Relaxed structures from a DFT study of the ligand transfer O* + CCl4 → O-CCl3* + Cl*, which hands Cl to a top Mg atom (originally bonded to 5 O) on bare MgO(100)

They can include metastable forms and reference structures, such as a clean host or a free molecule. Learned potentials proposed many of the starting structures, and made any amorphous part.

A slab (CCl4Mg48O48), relaxed in r2SCAN+rVV10 with the first 32 atoms held:
101
Lattice="11.8655 0 0 0 11.8655 0 0 0 22.5" pbc="T T F"
O 1.464 1.476 6
O 4.431 1.476 6
O 7.397 1.476 6
O 10.364 1.476 6
Mg 2.948 2.96 6.04
Mg 5.915 2.96 6.04
Mg 8.881 2.96 6.04
Mg 11.847 2.96 6.04
O 1.464 4.442 6
O 4.431 4.442 6
O 7.397 4.442 6
O 10.364 4.442 6
Mg 2.948 5.926 6.04
Mg 5.915 5.926 6.04
Mg 8.881 5.926 6.04
Mg 11.847 5.926 6.04
O 1.464 7.408 6
O 4.431 7.408 6
O 7.397 7.408 6
O 10.364 7.408 6
Mg 2.948 8.892 6.04
Mg 5.915 8.892 6.04
Mg 8.881 8.892 6.04
Mg 11.847 8.892 6.04
O 1.464 10.375 6
O 4.431 10.375 6
O 7.397 10.375 6
O 10.364 10.375 6
Mg 2.948 11.859 6.04
Mg 5.915 11.859 6.04
Mg 8.881 11.859 6.04
Mg 11.847 11.859 6.04
Mg 1.466 1.476 8.121
Mg 4.433 1.476 8.12
Mg 7.397 1.476 8.12
Mg 10.364 1.476 8.12
O 2.946 2.96 8.12
O 5.916 2.962 8.12
O 8.882 2.962 8.119
O 11.848 2.959 8.122
Mg 1.465 4.442 8.12
Mg 4.431 4.442 8.121
Mg 7.396 4.441 8.12
Mg 10.364 4.443 8.12
O 2.947 5.926 8.12
O 5.915 5.926 8.121
O 8.879 5.925 8.122
O 11.846 5.925 8.121
Mg 1.465 7.409 8.12
Mg 4.43 7.409 8.12
Mg 7.397 7.409 8.121
Mg 10.364 7.409 8.121
O 2.947 8.891 8.12
O 5.915 8.892 8.121
O 8.88 8.892 8.122
O 11.846 8.892 8.121
Mg 1.465 10.375 8.12
Mg 4.431 10.376 8.121
Mg 7.396 10.376 8.121
Mg 10.364 10.375 8.12
O 2.946 11.858 8.12
O 5.916 11.855 8.12
O 8.883 11.856 8.119
O 11.848 11.859 8.121
O 4.432 1.476 10.222
O 7.406 1.476 10.22
O 10.366 1.476 10.242
Mg 2.951 2.96 10.201
Mg 5.913 2.954 10.207
Mg 8.881 2.956 10.198
Mg 11.847 2.96 10.2
O 1.464 4.442 10.243
O 4.429 4.446 10.236
O 10.363 4.443 10.242
Mg 2.947 5.925 10.2
Mg 5.911 5.927 10.199
Mg 8.881 5.926 10.202
Mg 11.847 5.925 10.201
O 1.464 7.409 10.241
O 4.43 7.409 10.241
O 7.397 7.409 10.243
O 10.363 7.409 10.243
Mg 2.948 8.893 10.2
Mg 5.911 8.891 10.199
Mg 8.881 8.891 10.202
Mg 11.847 8.892 10.201
O 1.464 10.375 10.242
O 4.429 10.372 10.236
O 10.363 10.375 10.242
Mg 2.951 11.858 10.201
Mg 5.913 11.864 10.207
Mg 8.881 11.861 10.198
Mg 11.847 11.857 10.2
O 1.466 1.476 10.25
O 7.396 4.444 10.255
O 7.396 10.374 10.255
Cl 6.027 0.023 13.097
Cl 6.039 2.936 13.09
Cl 3.543 1.491 13.455
C 5.281 1.484 13.79
Cl 5.548 1.488 15.538

A slab (CCl4Mg48O48), relaxed in r2SCAN+rVV10 with the first 32 atoms held:
101
Lattice="11.8655 0 0 0 11.8655 0 0 0 22.5" pbc="T T F"
O 1.464 1.476 6
O 4.431 1.476 6
O 7.397 1.476 6
O 10.364 1.476 6
Mg 2.948 2.96 6.04
Mg 5.915 2.96 6.04
Mg 8.881 2.96 6.04
Mg 11.847 2.96 6.04
O 1.464 4.442 6
O 4.431 4.442 6
O 7.397 4.442 6
O 10.364 4.442 6
Mg 2.948 5.926 6.04
Mg 5.915 5.926 6.04
Mg 8.881 5.926 6.04
Mg 11.847 5.926 6.04
O 1.464 7.408 6
O 4.431 7.408 6
O 7.397 7.408 6
O 10.364 7.408 6
Mg 2.948 8.892 6.04
Mg 5.915 8.892 6.04
Mg 8.881 8.892 6.04
Mg 11.847 8.892 6.04
O 1.464 10.375 6
O 4.431 10.375 6
O 7.397 10.375 6
O 10.364 10.375 6
Mg 2.948 11.859 6.04
Mg 5.915 11.859 6.04
Mg 8.881 11.859 6.04
Mg 11.847 11.859 6.04
Mg 7.394 1.481 7.988
Mg 1.484 1.495 8.131
Mg 10.374 1.477 8.144
O 2.956 2.959 8.107
O 11.832 2.959 8.117
Mg 1.483 4.431 8.135
Mg 4.398 4.441 8.133
Mg 7.389 4.44 8.147
Mg 10.386 4.456 8.118
O 2.945 5.936 8.11
O 5.919 5.925 8.115
O 8.878 5.92 8.12
O 11.844 5.935 8.106
Mg 1.467 7.403 8.116
Mg 4.421 7.401 8.121
Mg 7.394 7.405 8.113
Mg 10.372 7.406 8.118
O 2.946 8.891 8.113
O 5.915 8.899 8.119
O 8.88 8.9 8.12
O 11.846 8.892 8.114
Mg 1.467 10.377 8.122
Mg 4.412 10.364 8.114
Mg 7.397 10.373 8.134
Mg 10.38 10.364 8.118
O 2.957 11.85 8.117
O 11.835 11.851 8.115
O 5.954 0.015 8.155
O 8.848 0.024 8.173
Mg 4.412 1.495 8.151
O 5.953 2.927 8.169
O 8.851 2.927 8.172
Mg 2.926 0.012 10.221
O 4.499 1.437 10.194
O 1.448 1.458 10.195
O 10.342 1.464 10.231
Mg 0.029 2.966 10.219
O 7.393 4.413 10.236
O 1.442 4.466 10.195
O 4.421 4.497 10.195
O 10.392 4.479 10.221
Mg 2.935 5.916 10.226
Mg 5.898 5.942 10.202
Mg 8.885 5.944 10.203
Mg 11.864 5.93 10.201
O 1.463 7.416 10.231
O 4.431 7.416 10.23
O 7.398 7.412 10.233
O 10.36 7.411 10.231
Mg 2.937 8.882 10.205
Mg 5.902 8.864 10.199
Mg 8.886 8.867 10.198
Mg 11.86 8.882 10.205
O 4.408 10.341 10.234
O 10.385 10.345 10.238
O 1.465 10.372 10.23
O 7.391 10.406 10.226
Mg 5.8 11.744 10.223
Mg 0.013 11.861 10.203
Mg 5.769 3.071 10.283
Mg 9.005 3.074 10.263
Mg 8.991 11.754 10.266
Mg 2.907 2.975 10.493
O 7.487 1.473 10.943
C 7.492 1.597 12.257
Cl 8.775 2.811 12.839
Cl 5.905 2.175 12.876
Cl 2.968 2.969 12.876
Cl 7.931 0.029 13.077

A slab (CCl4Mg48O48), relaxed in r2SCAN+rVV10 with the first 32 atoms held:
101
Lattice="11.8655 0 0 0 11.8655 0 0 0 22.5" pbc="T T F"
O 1.464 1.476 6
O 4.431 1.476 6
O 7.397 1.476 6
O 10.364 1.476 6
Mg 2.948 2.96 6.04
Mg 5.915 2.96 6.04
Mg 8.881 2.96 6.04
Mg 11.847 2.96 6.04
O 1.464 4.442 6
O 4.431 4.442 6
O 7.397 4.442 6
O 10.364 4.442 6
Mg 2.948 5.926 6.04
Mg 5.915 5.926 6.04
Mg 8.881 5.926 6.04
Mg 11.847 5.926 6.04
O 1.464 7.408 6
O 4.431 7.408 6
O 7.397 7.408 6
O 10.364 7.408 6
Mg 2.948 8.892 6.04
Mg 5.915 8.892 6.04
Mg 8.881 8.892 6.04
Mg 11.847 8.892 6.04
O 1.464 10.375 6
O 4.431 10.375 6
O 7.397 10.375 6
O 10.364 10.375 6
Mg 2.948 11.859 6.04
Mg 5.915 11.859 6.04
Mg 8.881 11.859 6.04
Mg 11.847 11.859 6.04
Mg 7.395 1.48 7.988
Mg 1.484 1.495 8.13
Mg 10.375 1.476 8.144
O 2.957 2.96 8.107
O 11.833 2.96 8.116
Mg 1.483 4.431 8.135
Mg 4.398 4.441 8.134
Mg 7.389 4.44 8.147
Mg 10.386 4.456 8.117
O 2.945 5.936 8.111
O 5.918 5.925 8.115
O 8.878 5.92 8.121
O 11.844 5.935 8.107
Mg 1.466 7.403 8.116
Mg 4.421 7.401 8.121
Mg 7.393 7.404 8.114
Mg 10.372 7.406 8.118
O 2.946 8.891 8.113
O 5.914 8.898 8.119
O 8.879 8.899 8.12
O 11.846 8.891 8.114
Mg 1.467 10.377 8.122
Mg 4.411 10.364 8.114
Mg 7.397 10.373 8.134
Mg 10.379 10.365 8.118
O 2.957 11.85 8.118
O 11.835 11.851 8.114
O 5.954 0.014 8.154
O 8.849 0.024 8.174
Mg 4.412 1.494 8.15
O 5.953 2.927 8.168
O 8.851 2.927 8.171
Mg 2.926 0.014 10.225
O 4.503 1.437 10.19
O 1.448 1.458 10.19
O 10.344 1.465 10.232
Mg 0.028 2.965 10.219
O 7.39 4.412 10.235
O 1.443 4.466 10.199
O 4.419 4.495 10.2
O 10.392 4.479 10.219
Mg 2.934 5.917 10.222
Mg 5.897 5.941 10.204
Mg 8.884 5.944 10.203
Mg 11.863 5.931 10.2
O 1.463 7.415 10.23
O 4.43 7.415 10.229
O 7.397 7.411 10.233
O 10.36 7.411 10.231
Mg 2.936 8.883 10.204
Mg 5.902 8.864 10.199
Mg 8.886 8.867 10.197
Mg 11.86 8.883 10.204
O 4.408 10.342 10.235
O 10.385 10.345 10.237
O 1.465 10.372 10.231
O 7.39 10.406 10.227
Mg 5.8 11.743 10.222
Mg 0.013 11.861 10.203
Mg 5.768 3.07 10.284
Mg 9.005 3.074 10.261
Mg 8.992 11.755 10.269
Mg 2.908 2.972 10.489
O 7.498 1.473 10.942
C 7.507 1.592 12.257
Cl 8.762 2.838 12.837
Cl 5.911 2.125 12.885
Cl 2.97 2.89 12.871
Cl 7.995 0.032 13.068

A slab (CCl4Mg48O48), relaxed in r2SCAN+rVV10 with the first 32 atoms held:
101
Lattice="11.8655 0 0 0 11.8655 0 0 0 22.5" pbc="T T F"
O 1.464 1.476 6
O 4.431 1.476 6
O 7.397 1.476 6
O 10.364 1.476 6
Mg 2.948 2.96 6.04
Mg 5.915 2.96 6.04
Mg 8.881 2.96 6.04
Mg 11.847 2.96 6.04
O 1.464 4.442 6
O 4.431 4.442 6
O 7.397 4.442 6
O 10.364 4.442 6
Mg 2.948 5.926 6.04
Mg 5.915 5.926 6.04
Mg 8.881 5.926 6.04
Mg 11.847 5.926 6.04
O 1.464 7.408 6
O 4.431 7.408 6
O 7.397 7.408 6
O 10.364 7.408 6
Mg 2.948 8.892 6.04
Mg 5.915 8.892 6.04
Mg 8.881 8.892 6.04
Mg 11.847 8.892 6.04
O 1.464 10.375 6
O 4.431 10.375 6
O 7.397 10.375 6
O 10.364 10.375 6
Mg 2.948 11.859 6.04
Mg 5.915 11.859 6.04
Mg 8.881 11.859 6.04
Mg 11.847 11.859 6.04
Mg 7.39 1.473 7.986
Mg 1.485 1.498 8.132
Mg 10.373 1.479 8.142
O 2.955 2.961 8.104
O 11.83 2.962 8.117
Mg 1.483 4.431 8.137
Mg 4.395 4.444 8.129
Mg 7.387 4.439 8.141
Mg 10.385 4.455 8.119
O 2.944 5.938 8.109
O 5.922 5.926 8.112
O 8.879 5.917 8.122
O 11.841 5.932 8.11
Mg 1.467 7.403 8.116
Mg 4.421 7.404 8.12
Mg 7.394 7.405 8.113
Mg 10.372 7.406 8.119
O 2.946 8.892 8.111
O 5.916 8.898 8.121
O 8.88 8.897 8.121
O 11.849 8.889 8.112
Mg 1.47 10.377 8.121
Mg 4.415 10.368 8.119
Mg 7.396 10.374 8.142
Mg 10.383 10.361 8.115
O 2.957 11.853 8.119
O 11.835 11.854 8.116
O 5.954 0.013 8.161
O 8.85 0.022 8.174
Mg 4.414 1.495 8.153
O 5.955 2.927 8.164
O 8.846 2.925 8.17
Mg 2.929 0.018 10.222
O 1.445 1.46 10.198
O 4.506 1.454 10.189
O 10.33 1.486 10.23
Mg 0.025 2.968 10.218
O 7.394 4.397 10.236
O 1.439 4.466 10.2
O 4.425 4.507 10.181
O 10.378 4.472 10.237
Mg 2.936 5.917 10.226
Mg 5.894 5.945 10.198
Mg 8.885 5.943 10.202
Mg 11.862 5.931 10.206
O 1.463 7.416 10.231
O 4.431 7.418 10.229
O 7.398 7.403 10.234
O 10.361 7.408 10.232
Mg 2.938 8.884 10.203
Mg 5.903 8.866 10.203
Mg 8.887 8.866 10.202
Mg 11.864 8.882 10.2
O 4.402 10.341 10.231
O 10.4 10.339 10.224
O 1.467 10.374 10.23
O 7.398 10.397 10.238
Mg 0.017 11.859 10.2
Mg 5.758 3.075 10.27
Mg 8.989 3.067 10.252
Mg 5.795 11.742 10.263
Mg 9.007 11.739 10.264
Mg 2.913 2.977 10.505
O 7.45 1.439 10.983
C 7.46 1.302 12.288
Cl 8.863 0.225 12.864
Cl 5.962 0.502 12.915
Cl 3.149 2.95 12.85
Cl 7.659 2.87 13.148

A slab (CCl4Mg48O48), relaxed in r2SCAN+rVV10 with the first 32 atoms held:
101
Lattice="11.8655 0 0 0 11.8655 0 0 0 22.5" pbc="T T F"
O 1.464 1.476 6
O 4.431 1.476 6
O 7.397 1.476 6
O 10.364 1.476 6
Mg 2.948 2.96 6.04
Mg 5.915 2.96 6.04
Mg 8.881 2.96 6.04
Mg 11.847 2.96 6.04
O 1.464 4.442 6
O 4.431 4.442 6
O 7.397 4.442 6
O 10.364 4.442 6
Mg 2.948 5.926 6.04
Mg 5.915 5.926 6.04
Mg 8.881 5.926 6.04
Mg 11.847 5.926 6.04
O 1.464 7.408 6
O 4.431 7.408 6
O 7.397 7.408 6
O 10.364 7.408 6
Mg 2.948 8.892 6.04
Mg 5.915 8.892 6.04
Mg 8.881 8.892 6.04
Mg 11.847 8.892 6.04
O 1.464 10.375 6
O 4.431 10.375 6
O 7.397 10.375 6
O 10.364 10.375 6
Mg 2.948 11.859 6.04
Mg 5.915 11.859 6.04
Mg 8.881 11.859 6.04
Mg 11.847 11.859 6.04
Mg 4.428 1.483 7.986
Mg 1.464 1.478 8.142
Mg 7.394 1.486 8.141
Mg 10.361 1.48 8.113
O 8.881 2.952 8.113
O 11.853 2.957 8.121
Mg 1.457 4.459 8.119
Mg 7.399 4.479 8.128
Mg 10.359 4.453 8.121
O 2.943 5.917 8.119
O 5.916 5.919 8.103
O 8.893 5.93 8.109
O 11.847 5.927 8.112
Mg 1.467 7.404 8.121
Mg 4.454 7.388 8.132
Mg 7.386 7.39 8.137
Mg 10.358 7.406 8.116
O 2.944 8.904 8.116
O 5.917 8.908 8.118
O 8.887 8.898 8.111
O 11.845 8.89 8.111
Mg 1.451 10.356 8.115
Mg 4.434 10.366 8.142
Mg 7.41 10.355 8.119
Mg 10.361 10.367 8.119
O 8.872 11.86 8.122
O 11.852 11.859 8.121
O 2.977 0.023 8.175
O 5.88 0.027 8.171
O 2.968 2.919 8.161
O 5.882 2.919 8.164
Mg 4.45 4.46 8.153
O 1.487 1.476 10.238
O 7.352 1.48 10.236
O 10.359 1.475 10.234
Mg 8.9 2.98 10.199
Mg 11.822 2.971 10.204
O 4.409 4.367 10.189
O 7.463 4.449 10.179
O 10.374 4.443 10.23
O 1.431 4.471 10.232
Mg 2.973 5.945 10.222
Mg 8.872 5.938 10.226
Mg 11.839 5.936 10.203
O 1.464 7.406 10.23
O 4.415 7.428 10.201
O 7.42 7.434 10.201
O 10.371 7.41 10.231
Mg 5.922 8.849 10.219
Mg 2.949 8.856 10.2
Mg 8.886 8.877 10.206
Mg 11.837 8.875 10.2
O 1.428 10.339 10.223
O 4.441 10.408 10.23
O 7.427 10.361 10.238
O 10.363 10.378 10.232
Mg 8.899 11.854 10.201
Mg 11.82 11.852 10.201
Mg 2.832 3.079 10.263
Mg 6.031 3.115 10.267
Mg 2.828 11.732 10.263
Mg 6.021 11.751 10.255
Mg 5.932 5.96 10.509
O 4.394 1.421 10.983
C 4.258 1.404 12.287
Cl 3.16 0.013 12.858
Cl 3.487 2.909 12.927
Cl 5.912 5.711 12.852
Cl 5.826 1.168 13.144
